Relaxed point defects in Cu3In2GaSe6 (C2)

Each is one defect in a periodic cell, named by the atoms that it adds and removes. Nearby atoms may have rearranged, and its site needn't be the most stable one. Unless it was free, the lattice is the bulk crystal's, which may come from another functional.

One Se vacancy (Cu18Ga6In12Se35), relaxed in r2SCAN:
71
Lattice="0 11.4908 0 4.0352 0 -12.1766 -16.1963 -17.2362 12.1936" pbc="T T T"
In 4.016 5.749 -12.148
Cu 2.024 8.638 -10.216
Ga 2.02 2.861 -10.133
In 0.037 5.792 -8.194
Se 2.159 7.26 -8.231
Cu 0.067 -0.104 -8.081
Se 1.902 1.488 -8.103
Se 0.082 -1.584 -6.154
Cu -1.972 -2.83 -6.144
In -2.024 2.876 -6.091
Se -3.916 -1.401 -5.98
Se 0.143 4.351 -5.998
Se -6.023 -10.035 -4.062
Se -1.931 -4.204 -4.095
In 0.006 -0.026 -4.078
In -4.08 -5.751 -4.023
Cu -4.095 0.005 -4.023
Cu -0.428 5.497 -4.024
Se -6.213 -4.266 -3.891
Se -2.149 1.44 -3.912
Se -8.11 -7.267 -2.152
Ga -6.07 -8.665 -2.064
Se -4.07 -1.506 -2.133
Se -8.168 -1.35 -2.079
Se -0.005 4.227 -2.106
Ga -2.05 -2.892 -2.022
Cu -6.163 -2.761 -1.987
Cu -2.024 2.863 -1.954
Se -4.053 4.216 -1.897
Se -0.013 9.969 -1.916
Cu -10.115 -8.34 -1.513
Se -10.231 -4.234 -0.056
Cu -8.058 -0.07 -0.055
Cu -12.12 -5.752 0.001
In -8.102 -5.755 0.008
Cu -4.098 -5.748 -0.012
Se -5.984 -4.214 -0.022
In -4.046 -0.003 0.011
Se -6.197 1.484 -0.023
Se -1.884 1.476 0.03
Se -2.172 7.227 -0.014
Se -9.986 -10.05 0.096
Se -12.139 -7.258 1.9
Se -8.111 -1.526 1.87
Se -4.054 4.226 1.886
Cu -10.134 -2.886 1.957
Ga -6.079 -2.881 2.03
Cu -6.056 2.842 1.986
Ga -10.115 -8.621 2.09
Se -8.064 -7.273 2.147
Se -4.037 -1.529 2.138
Se -12.138 -13.019 2.153
Se -10.023 -4.284 3.926
Se -5.879 1.402 3.935
Cu -12.162 -11.474 4.02
Cu -8.098 -5.726 4.005
In -8.078 0.002 3.999
Se -10.228 -9.993 4.101
In -12.16 -5.784 4.067
Se -6.184 -4.245 4.053
Se -12.264 -12.847 5.987
Se -8.202 -7.148 5.955
Cu -14.118 -14.374 6.085
Cu -10.122 -8.636 6.14
In -10.137 -2.826 6.107
Se -12.051 -7.19 6.245
In -14.011 -8.997 6.47
In -12.546 -11.106 8.003
Se -14.059 -15.731 8.097
Cu -12.159 -5.727 8.139
Ga -14.124 -14.335 10.102
